Relaxed surfaces of BaMn2Sb2 (I4/mmm)

Miller indices refer to the conventional cell with roughly a = 4.5 Å, c = 14.4 Å. A slab's termination, or an adsorbate's site, needn't be the most stable one. Unless it was free, the lattice is the bulk crystal's, which may come from another functional.

A (103) slab (4 Ba, 8 Mn and 8 Sb atoms), relaxed in r2SCAN:
20
Lattice="4.4237 0 0 -2.2119 9.7894 0 0 0 27.1834" pbc="T T F"
Mn 2.212 2.492 8.212
Sb 0 9.59 8.338
Sb 0 3.858 8.837
Ba 2.212 6.848 8.931
Mn 0 1.088 9.426
Mn 0 9.445 11.1
Sb 0 6.729 11.702
Ba 2.212 3.759 11.956
Sb 0 0.855 12.215
Mn 2.212 7.971 12.772
Mn 0 6.402 14.411
Sb 0 3.729 14.968
Ba 2.212 0.825 15.227
Sb 2.212 7.644 15.481
Mn 2.212 4.929 16.083
Mn 0 3.496 17.758
Sb 0 0.726 18.347
Ba 0 7.525 18.252
Sb 2.212 4.784 18.846
Mn 2.212 2.092 18.972

A (001) slab (4 Ba, 8 Mn and 8 Sb atoms), relaxed in r2SCAN:
20
Lattice="6.2561 0 0 0 6.2561 0 0 0 30.1947" pbc="T T F"
Ba 0 0 8.566
Sb 3.128 0 9.85
Sb 0 3.128 9.85
Mn 1.595 1.595 11.497
Mn 4.661 1.595 11.497
Mn 1.595 4.661 11.497
Mn 4.661 4.661 11.497
Sb 0 0 13.082
Sb 3.128 3.128 13.182
Ba 3.128 0 15.097
Ba 0 3.128 15.097
Sb 0 0 17.013
Sb 3.128 3.128 17.112
Mn 1.533 1.533 18.697
Mn 4.723 1.533 18.697
Mn 1.533 4.723 18.697
Mn 4.723 4.723 18.697
Sb 3.128 0 20.345
Sb 0 3.128 20.345
Ba 3.128 3.128 21.628

A (105) slab (10 Ba, 20 Mn and 20 Sb atoms), relaxed in r2SCAN:
50
Lattice="8.8475 0 0 -2.2119 13.1951 0 0 0 27.8648" pbc="T T F"
Ba 0 0.591 8.205
Sb 2.246 3.076 8.287
Sb 6.603 3.078 8.287
Mn 2.211 5.666 8.874
Mn 6.637 5.668 8.878
Mn 0.001 3.99 9.67
Mn 4.424 3.953 9.684
Sb 0.002 6.809 9.826
Sb 4.423 6.789 9.846
Sb -0.015 12.341 10.543
Sb 4.439 12.341 10.542
Ba 2.218 9.518 10.65
Ba 6.628 9.479 10.716
Mn 2.232 1.985 10.812
Mn 6.616 1.985 10.811
Mn 4.424 0.085 11.884
Mn -0.001 0.079 11.963
Sb 0 2.813 12.231
Sb 4.424 2.813 12.246
Ba 2.214 5.746 12.749
Ba 6.635 5.725 12.759
Mn -0.013 11.447 13.175
Mn 4.437 11.439 13.176
Sb 0.006 8.683 13.325
Sb 4.42 8.68 13.374
Sb 2.217 12.364 14.49
Sb 6.631 12.361 14.539
Mn 2.2 9.605 14.689
Mn 6.65 9.597 14.69
Ba 2.213 2.124 15.106
Ba 6.635 2.103 15.115
Sb 0.001 5.036 15.634
Sb 4.425 5.035 15.619
Mn 0.002 7.769 15.902
Mn 4.424 7.764 15.981
Mn 2.233 5.864 17.053
Mn 6.617 5.864 17.053
Ba 0.009 11.565 17.149
Ba 4.419 11.526 17.215
Sb 2.198 8.703 17.322
Sb 6.652 8.703 17.322
Sb -0.001 1.04 18.038
Sb 4.426 1.06 18.019
Mn 0 3.859 18.194
Mn 4.425 3.896 18.181
Mn 2.212 2.181 18.987
Mn 6.638 2.183 18.991
Sb 2.246 4.771 19.577
Sb 6.603 4.773 19.578
Ba 0.001 7.258 19.66

A (116) slab (6 Ba, 12 Mn and 12 Sb atoms), relaxed in r2SCAN:
30
Lattice="6.2561 0 0 0 11.8264 0 0 0 26.0058" pbc="T T F"
Sb -0.001 5.691 7.79
Ba -0.001 2.156 8.487
Mn 1.37 7.946 8.471
Mn 4.885 7.946 8.471
Sb 0 10.251 8.491
Sb 3.128 3.021 9.699
Mn 1.56 5.316 10.02
Mn 4.695 5.317 10.02
Ba 3.128 11.17 10.273
Sb 3.127 7.55 10.492
Sb -0.001 0.599 11.749
Mn 1.584 2.826 11.998
Mn 4.671 2.827 11.998
Ba -0.001 8.819 12.114
Sb -0.001 5.06 12.304
Sb 3.128 9.979 13.702
Ba 3.128 6.22 13.891
Mn 1.543 0.386 14.008
Mn 4.712 0.386 14.008
Sb 3.128 2.613 14.257
Sb -0.001 7.489 15.514
Ba -0.001 3.868 15.732
Mn 1.567 9.722 15.986
Mn 4.688 9.722 15.986
Sb -0.001 0.192 16.307
Ba 3.128 1.057 17.519
Sb 3.128 4.788 17.515
Mn 1.757 7.093 17.534
Mn 4.498 7.093 17.535
Sb 3.127 9.348 18.215
